Relaxed surfaces of GeO2 (Pbcn)

Miller indices refer to the conventional cell with roughly a = 4.3 Å, b = 5.3 Å, c = 4.8 Å. A slab's termination, or an adsorbate's site, needn't be the most stable one. Unless it was free, the lattice is the bulk crystal's, which may come from another functional.

A (111) slab with Ge7 beyond the crystal's formula (40 Ge and 66 O atoms), relaxed in r2SCAN:
106
Lattice="6.8514 0 0 1.428 11.6595 0 0 0 25.3727" pbc="T T F"
Ge 6.682 1.571 6.799
Ge 3.208 1.794 6.833
O 1.578 1.058 6.912
Ge 3.866 7.14 6.876
Ge 7.32 7.227 6.914
O 0.88 5.374 6.956
O 5.574 6.299 7.067
Ge 3.458 10.293 7.233
Ge 2.566 4.498 7.436
Ge 6.9 10.505 7.48
Ge 6.172 4.709 7.746
O 7.068 3.099 7.845
O 4.392 8.665 7.799
O 1.77 9.72 7.964
O 4.606 3.921 8.059
O 6.021 0.436 8.337
O 3.168 6.141 8.337
O 3.554 1.638 8.763
O 7.631 7.394 8.812
O 6.461 9.656 9.125
O 4.058 10.745 9.109
O 2.305 3.838 9.188
O 6.72 4.93 9.437
Ge 4.775 9.053 9.627
Ge 4.083 3.21 9.709
Ge 1.339 9.046 9.661
O 1.111 1.405 9.8
Ge 0.676 3.213 9.765
O 5.213 7.211 9.816
O 3.022 8.309 9.984
Ge 2.783 0.655 10.13
O 5.782 2.49 10.058
Ge 6.22 0.664 10.166
Ge 3.461 6.48 10.178
Ge 6.902 6.556 10.295
O 1.615 10.679 10.548
O 4.299 4.84 10.586
O 4.535 0.089 10.741
O 1.805 5.928 10.825
O 3.269 2.297 11.126
O 7.398 8.163 11.132
O 4.988 9.357 11.466
O 0.877 3.515 11.576
O 3.761 11.576 11.803
O 6.463 5.745 11.912
O 6.705 0.978 12.033
O 3.977 6.797 12.021
Ge 4.78 5.14 12.421
Ge 2.087 10.998 12.417
Ge 5.51 10.999 12.392
Ge 1.372 5.159 12.483
O 5.239 3.327 12.6
O 2.523 9.173 12.559
O 3.045 4.412 12.814
O 7.18 10.258 12.772
Ge 4.196 8.426 12.89
Ge 3.48 2.587 12.955
Ge 6.909 2.586 12.98
Ge 7.639 8.445 12.952
O 4.286 0.947 13.34
O 1.591 6.788 13.352
O 5.956 7.84 13.46
O 1.806 2.009 13.57
O 4.691 10.07 13.797
O 0.58 4.228 13.907
O 5.021 5.422 14.241
O 2.299 11.288 14.246
O 3.762 7.657 14.547
O 6.456 1.837 14.632
O 3.952 2.906 14.824
O 1.269 8.745 14.786
Ge 5.518 7.029 15.078
Ge 1.357 1.27 15.242
Ge 4.771 1.262 15.207
Ge 2.106 7.105 15.195
O 6.637 11.095 15.315
O 2.546 5.277 15.389
O 3.029 0.521 15.573
O 7.206 6.374 15.557
Ge 4.891 10.372 15.608
Ge 0.792 4.532 15.745
Ge 4.229 4.539 15.712
Ge 1.485 10.375 15.663
O 5.699 8.655 15.936
O 5.958 3.929 16.247
O 3.263 9.747 16.184
O 1.51 2.84 16.263
O 0.586 0.287 16.609
O 4.788 6.191 16.561
O 4.97 1.489 17.035
O 2.4 7.444 17.036
O 7.813 9.664 17.313
O 3.798 3.865 17.409
O 5.351 10.486 17.528
O 1.175 4.92 17.574
Ge 6.247 8.876 17.627
Ge 5.519 3.08 17.893
Ge 3.001 9.087 17.937
Ge 2.11 3.293 18.14
O 6.845 7.287 18.305
O 4.688 8.211 18.417
Ge 0.932 0.132 18.54
O 2.562 0.868 18.461
Ge 1.702 6.446 18.496
Ge 5.099 6.358 18.459
Ge 4.309 0.354 18.574

A (111) slab with Ge3 beyond the crystal's formula (20 Ge and 34 O atoms), relaxed in r2SCAN:
54
Lattice="6.4296 0 0 2.8896 6.2122 0 0 0 25.3727" pbc="T T F"
Ge 5.002 0.333 6.89
O 1.904 2.982 6.86
Ge 6.491 3.433 6.867
O 6.52 1.494 7.106
Ge 3.4 4.348 7.293
Ge 1.877 1.363 7.684
O 3.788 1.477 7.797
O 4.846 5.824 7.986
O 8.568 5.502 8.339
O 6.482 3.847 8.791
O 3.941 3.718 9.073
O 1.917 1.961 9.378
Ge 5.225 5.037 9.641
Ge 3.811 1.972 9.693
O 5.629 1.574 9.804
O 3.714 0.056 10.016
Ge 8.439 5.875 10.159
Ge 6.949 2.825 10.26
O 3.848 5.933 10.553
O 8.254 4.136 10.801
O 5.69 3.942 11.124
O 3.603 2.275 11.519
O 1.051 2.073 11.88
O 5.483 0.266 12.02
Ge 0.885 0.295 12.41
Ge 2.326 3.422 12.453
O 5.613 6.154 12.571
O 3.706 4.624 12.801
Ge 4.104 1.144 12.92
Ge 5.544 4.271 12.963
O 7.376 4.299 13.353
O 5.379 2.493 13.493
O 2.827 2.291 13.854
O 0.74 0.624 14.249
O 4.606 0.43 14.571
O 5.472 4.845 14.82
Ge 5.91 1.741 15.112
Ge 7.309 4.903 15.214
O 2.715 4.51 15.356
O 7.231 2.992 15.569
Ge 2.618 2.594 15.68
Ge 4.094 5.741 15.731
O 4.513 2.604 15.994
O 2.488 0.848 16.3
O 6.378 0.719 16.582
O 7.181 5.276 17.033
O 4.474 4.954 17.387
O 2.641 3.089 17.576
Ge 4.553 3.203 17.688
Ge 3.03 0.218 18.079
O 6.339 3.072 18.267
Ge 6.368 1.132 18.505
O 4.525 1.584 18.513
Ge 7.857 4.233 18.483

A (111) slab with Ge6 beyond the crystal's formula (40 Ge and 68 O atoms), relaxed in r2SCAN:
108
Lattice="7.15 0 0 -0.7835 11.1725 0 0 0 26.1516" pbc="T T F"
O 3.509 10.966 6.735
Ge 1.169 0.994 7.14
Ge 2.445 9.489 7.11
Ge 4.21 6.546 7.23
Ge 6.215 3.668 7.305
O 4.964 2.235 7.413
O 4.447 4.563 7.407
O 0.863 10.453 7.392
Ge 6.451 8.824 7.614
Ge 1.392 6.055 7.859
Ge 5.267 0.481 8.004
Ge 3.45 3.24 8.091
O 2.578 1.657 8.216
O 5.697 6.985 8.207
O 1.878 4.17 8.354
O 5.05 9.823 8.46
O 6.933 0.967 8.666
O 2.999 6.535 8.75
O 6.512 3.613 9.212
O 2.614 9.26 9.171
O 0.512 5.875 9.52
O 0.023 8.487 9.497
O 4.439 0.383 9.605
O 3.916 2.979 9.802
Ge 6.204 6.933 10.012
Ge 2.97 1.334 10.149
Ge 0.998 4.139 10.072
Ge 4.185 9.692 10.102
O 4.966 5.489 10.223
O 0.965 11.111 10.17
O 1.37 2.338 10.407
O 4.602 7.913 10.411
Ge 1.365 9.295 10.505
Ge 0.136 0.909 10.557
Ge 3.369 6.501 10.57
Ge 5.377 3.742 10.68
O 2.476 4.873 10.953
O 5.662 10.465 10.964
O 1.922 7.53 11.134
O 5.877 1.951 11.204
O -0.176 4.268 11.534
O 2.976 9.854 11.524
O 6.569 6.93 11.863
O 3.353 1.331 11.952
O 0.499 9.226 12.184
O 4.461 3.635 12.295
O 0.713 0.689 12.422
O 3.881 6.278 12.412
Ge 2.994 4.663 12.797
Ge 1.048 7.471 12.778
Ge 6.21 10.251 12.813
Ge 4.991 1.86 12.87
O 1.781 3.241 12.977
O 4.972 8.838 12.957
O 5.361 0.074 13.194
O 1.403 5.671 13.175
Ge 5.342 7.053 13.281
Ge 3.34 9.834 13.338
Ge 2.135 1.441 13.374
Ge 0.19 4.249 13.354
O 6.452 2.634 13.74
O 2.471 8.223 13.73
O 5.872 5.277 13.857
O 1.901 10.859 13.967
O -0.17 7.581 14.199
O 3.764 1.982 14.289
O 3.359 4.645 14.618
O -0.576 10.231 14.627
O 4.457 6.961 14.947
O 1.261 1.382 15.017
O 0.708 4.039 15.198
O 3.887 9.619 15.187
Ge 4.957 5.17 15.471
Ge 6.964 2.412 15.581
Ge 3.047 8.003 15.595
Ge 1.034 10.79 15.647
O 5.731 0.999 15.741
O 1.813 6.574 15.744
O 5.368 3.423 15.929
Ge 0.213 7.578 16.002
O 1.435 8.973 15.981
Ge 5.365 10.393 16.05
Ge 4.13 1.979 16.14
Ge 2.185 4.773 16.08
O 6.417 5.934 16.35
O 5.895 8.529 16.547
O 2.672 3.037 16.632
O 3.16 0.426 16.655
O 3.822 5.3 16.939
O -0.214 10.825 16.981
O 0.185 2.378 17.402
O 3.4 7.946 17.486
O 4.5 10.262 17.691
O 1.305 4.742 17.798
O 4.637 1.927 17.945
O 0.605 7.255 17.935
Ge -0.266 5.672 18.06
Ge 5.066 8.431 18.147
Ge 1.792 2.857 18.293
Ge 3.882 0.088 18.537
O 5.886 4.349 18.745
O 5.369 6.677 18.739
Ge 4.118 5.244 18.847
O 1.537 9.632 18.76
Ge 6.123 2.366 18.922
Ge 2.015 7.918 19.012
Ge -0.045 10.596 19.042
O 6.041 9.118 19.417

A (111) slab with Ge5 beyond the crystal's formula (40 Ge and 70 O atoms), relaxed in r2SCAN:
110
Lattice="6.8514 0 0 1.428 11.6595 0 0 0 26.5234" pbc="T T F"
O 5.329 1.504 6.675
Ge 3.52 1.52 7.228
O 1.147 0.344 7.35
O 0.78 5.326 7.412
Ge 7.296 7.208 7.432
Ge 3.831 7.283 7.455
O 4.908 11.256 7.462
O 5.534 6.393 7.675
Ge 6.626 1.338 7.79
Ge 2.668 4.58 7.846
Ge 6.649 10.297 7.853
Ge 6.15 4.714 8.236
Ge 3.39 10.597 8.208
O 7.101 2.974 8.335
O 4.357 8.89 8.335
O 4.625 3.883 8.549
O 1.884 9.698 8.573
O 3.179 6.221 8.908
O 5.881 0.306 9.027
O 3.59 1.607 9.368
O 7.638 7.399 9.358
O 2.323 3.831 9.634
O 6.42 9.639 9.672
O 6.734 4.904 9.928
O 3.982 10.778 9.919
Ge 4.067 3.211 10.213
Ge 1.334 9.055 10.208
O 1.107 1.389 10.334
Ge 0.707 3.217 10.281
Ge 4.777 9.043 10.253
O 5.216 7.22 10.371
O 5.791 2.494 10.592
O 3.037 8.315 10.589
Ge 3.463 6.48 10.724
Ge 2.812 0.73 10.796
Ge 6.181 0.658 10.805
Ge 6.912 6.553 10.825
O 4.295 4.839 11.12
O 1.577 10.668 11.152
O 4.522 0.086 11.39
O 1.806 5.921 11.37
O 3.264 2.336 11.702
O 7.399 8.161 11.695
O 0.888 3.526 12.098
O 4.992 9.346 12.089
O 6.464 5.748 12.446
O 3.753 11.585 12.436
O 6.711 0.978 12.604
O 3.982 6.793 12.593
Ge 4.785 5.148 12.987
Ge 1.378 5.178 13.029
Ge 2.086 10.973 12.99
Ge 5.494 10.976 13.017
O 5.243 3.335 13.141
O 2.521 9.157 13.152
O 3.047 4.428 13.371
O 7.176 10.25 13.382
Ge 3.482 2.612 13.534
Ge 6.925 2.609 13.506
Ge 4.19 8.407 13.495
Ge 7.634 8.437 13.536
O 4.28 0.948 13.919
O 1.585 6.792 13.931
O 1.815 2 14.087
O 5.955 7.837 14.077
O 0.575 4.239 14.434
O 4.679 10.059 14.425
O 5.02 5.424 14.828
O 2.304 11.249 14.821
O 6.469 1.839 15.134
O 3.762 7.664 15.154
O 3.991 2.917 15.371
O 1.272 8.746 15.404
Ge 1.328 1.196 15.727
Ge 4.81 1.267 15.718
Ge 5.507 7.033 15.698
Ge 2.104 7.105 15.799
O 2.531 5.27 15.935
O 6.628 11.091 15.931
O 3.033 0.537 16.189
O 7.203 6.365 16.153
Ge 4.86 10.368 16.242
Ge 0.79 4.542 16.271
Ge 4.234 4.53 16.316
Ge 1.5 10.374 16.31
O 1.586 2.808 16.605
O 5.685 8.681 16.595
O 5.999 3.946 16.852
O 3.245 9.754 16.89
O 0.55 0.319 17.156
O 4.782 6.186 17.166
O 5.11 1.62 17.497
O 2.389 7.364 17.615
O 3.684 3.887 17.951
O 7.794 9.702 17.975
O 1.211 4.695 18.188
O 5.318 10.611 18.189
Ge 2.178 2.988 18.316
Ge 6.269 8.871 18.288
Ge 4.365 0.588 18.734
Ge 5.77 3.288 18.671
Ge 2.899 9.005 18.678
O 6.885 7.192 18.848
O 0.659 2.329 19.062
Ge 1.736 6.302 19.068
Ge 5.123 6.377 19.091
O 4.788 8.259 19.112
O 2.993 1.582 19.173
Ge 0.619 0.405 19.295
O 5.662 0.422 19.849

A (111) slab with Ge5 beyond the crystal's formula (38 Ge and 66 O atoms), relaxed in r2SCAN:
104
Lattice="6.4296 0 0 -0.6503 12.4245 0 0 0 25.3727" pbc="T T F"
Ge 1.802 6.773 6.739
O 3.466 7.741 6.733
Ge 4.94 0.262 6.894
O 1.893 2.956 6.873
Ge 0.051 3.413 6.873
O 0.059 1.468 7.082
Ge 3.391 4.295 7.269
Ge -0.139 10.607 7.493
Ge 1.83 1.318 7.674
Ge 4.849 7.413 7.7
O 0.2 7.783 7.685
O 3.733 1.398 7.797
O 1.225 11.955 7.941
O 4.905 5.701 8.003
O 2.192 5.59 8.234
O 5.027 11.741 8.393
O 0.07 3.815 8.791
O 2.932 10.14 8.877
O 3.922 3.671 9.055
O 0.387 9.943 9.169
O 4.812 8.222 9.294
O 1.893 1.909 9.369
Ge 5.23 4.983 9.649
Ge 3.787 1.945 9.698
O 2.085 7.787 9.719
Ge 0.269 8.186 9.686
Ge 1.734 11.212 9.704
O 5.616 1.567 9.813
O 0.176 6.267 9.953
O 3.702 0.078 10.058
Ge 2.009 5.885 10.1
Ge 3.399 9.083 10.22
Ge 4.893 12.096 10.206
Ge 0.523 2.798 10.258
O 3.853 5.933 10.502
O 0.322 12.145 10.573
O 1.825 4.135 10.761
O 4.723 10.367 10.837
O 5.692 3.925 11.119
O 2.143 10.139 11.215
O 3.598 2.272 11.521
O 0.063 8.479 11.514
O 3.946 8.292 11.826
O 1.055 2.07 11.88
O 5.486 0.272 12.048
O 1.943 6.494 11.963
Ge 0.899 0.284 12.417
Ge 2.332 3.423 12.43
Ge 3.775 6.523 12.358
O 5.619 6.15 12.526
Ge 5.207 9.638 12.467
O 2.079 12.363 12.613
O 3.701 4.627 12.76
O 0.16 10.84 12.847
Ge 4.098 1.143 12.943
Ge 0.572 7.352 12.905
Ge 5.53 4.282 12.956
Ge 2.005 10.467 13.015
O 0.943 4.294 13.325
O 3.837 10.496 13.41
O 5.375 2.496 13.493
O 1.833 8.698 13.547
O 2.832 2.294 13.851
O 5.716 8.511 13.859
O 3.636 6.851 14.157
O 0.738 0.641 14.254
O 1.056 6.623 14.536
O 4.605 0.431 14.612
O 5.458 4.845 14.8
O 1.927 11.057 14.871
Ge 5.907 1.767 15.114
Ge 0.886 4.894 15.166
Ge 2.38 7.907 15.152
O 2.727 4.488 15.315
Ge 3.77 11.105 15.273
O 5.604 10.723 15.42
O 0.813 2.998 15.56
Ge 2.642 2.621 15.674
Ge 4.045 5.778 15.668
Ge 5.51 8.805 15.686
O 3.694 9.203 15.654
Ge 0.55 12.008 15.724
O 4.537 2.657 16.003
O 0.967 8.768 16.078
O 5.392 7.047 16.203
O 2.507 0.895 16.318
O 2.847 6.85 16.496
O 6.36 0.75 16.582
O 0.752 5.25 16.98
O 3.588 11.4 17.139
O 4.554 5.035 17.432
O 0.875 11.289 17.37
O 2.697 3.167 17.576
Ge 4.599 3.248 17.699
O 5.58 9.207 17.687
Ge 0.931 9.578 17.673
Ge 5.918 6.383 17.879
Ge 3.038 0.271 18.104
O -0.059 3.097 18.291
Ge -0.051 1.153 18.499
O 4.537 1.61 18.5
Ge 1.49 4.303 18.479
O 2.313 9.249 18.639
Ge 3.977 10.217 18.633

A (111) slab with Ge2 beyond the crystal's formula (16 Ge and 28 O atoms), relaxed in r2SCAN:
44
Lattice="6.4296 0 0 2.8896 6.2122 0 0 0 23.7816" pbc="T T F"
O 7.318 5.445 6.671
Ge 6.544 3.822 7.206
O 6.567 1.184 7.349
O 1.853 2.946 7.419
Ge 5.091 0.352 7.797
Ge 3.445 4.171 7.824
Ge 1.754 1.321 8.181
O 3.806 1.486 8.305
O 4.869 5.811 8.556
O 8.617 5.465 9.035
O 6.483 3.917 9.357
O 3.936 3.679 9.648
O 1.893 1.945 9.885
Ge 5.218 5.033 10.198
O 5.634 1.573 10.326
Ge 3.788 1.957 10.261
O 3.705 0.078 10.594
Ge 6.952 2.854 10.778
Ge 8.426 5.881 10.815
O 3.847 5.916 11.157
O 8.268 4.133 11.386
O 5.69 3.947 11.698
O 3.63 2.265 12.083
O 1.052 2.08 12.396
O 5.472 0.296 12.624
Ge 0.893 0.332 12.966
Ge 2.367 3.358 13.004
O 5.614 6.134 13.187
Ge 5.531 4.255 13.52
O 3.685 4.639 13.456
Ge 4.101 1.179 13.583
O 7.426 4.268 13.896
O 5.383 2.534 14.133
O 2.836 2.295 14.424
O 0.702 0.747 14.747
O 4.45 0.401 15.226
O 5.513 4.726 15.477
Ge 7.565 4.891 15.601
Ge 5.874 2.041 15.957
Ge 4.228 5.86 15.985
O 7.466 3.266 16.363
O 2.753 5.029 16.433
Ge 2.775 2.39 16.575
O 2.001 0.767 17.111

A (111) slab with Ge4 beyond the crystal's formula (20 Ge and 32 O atoms), relaxed in r2SCAN:
52
Lattice="6.4296 0 0 2.8896 6.2122 0 0 0 25.3727" pbc="T T F"
Ge 5.133 1.256 6.532
O 5.444 3.011 6.477
Ge 6.51 4.372 6.97
Ge 1.865 1.266 7.457
Ge 3.222 4.429 7.534
O 3.708 1.457 7.746
O 4.86 5.594 7.916
O 8.649 5.669 8.403
O 6.509 3.935 8.838
O 1.883 1.957 9.236
O 3.927 3.701 9.167
Ge 3.754 1.947 9.668
Ge 5.212 5.01 9.73
O 5.605 1.617 9.764
O 3.679 0.077 10.009
Ge 6.972 2.806 10.221
Ge 8.427 5.91 10.162
O 3.862 5.964 10.56
O 8.251 4.142 10.8
O 5.71 3.925 11.156
O 3.59 2.264 11.514
O 1.056 2.07 11.854
O 5.479 0.282 12.003
Ge 0.888 0.301 12.401
Ge 2.331 3.417 12.442
O 5.616 6.149 12.583
O 3.703 4.628 12.789
Ge 4.098 1.148 12.931
Ge 5.542 4.264 12.972
O 7.38 4.283 13.37
O 5.373 2.496 13.519
O 2.84 2.301 13.859
O 0.72 0.64 14.217
O 4.608 0.423 14.573
O 5.457 4.814 14.813
Ge 5.888 1.759 15.151
Ge 7.322 4.867 15.211
O 2.75 4.489 15.364
O 7.255 2.949 15.608
Ge 4.107 5.768 15.643
Ge 2.675 2.618 15.705
O 4.547 2.609 16.136
O 2.502 0.865 16.206
O 6.35 0.631 16.535
O 7.1 5.109 16.969
O 4.459 5.183 17.457
O 2.722 3.109 17.627
Ge 3.208 0.137 17.839
Ge 4.565 3.299 17.916
Ge 6.349 0.193 18.403
Ge 7.726 3.31 18.841
O 0.986 1.554 18.895
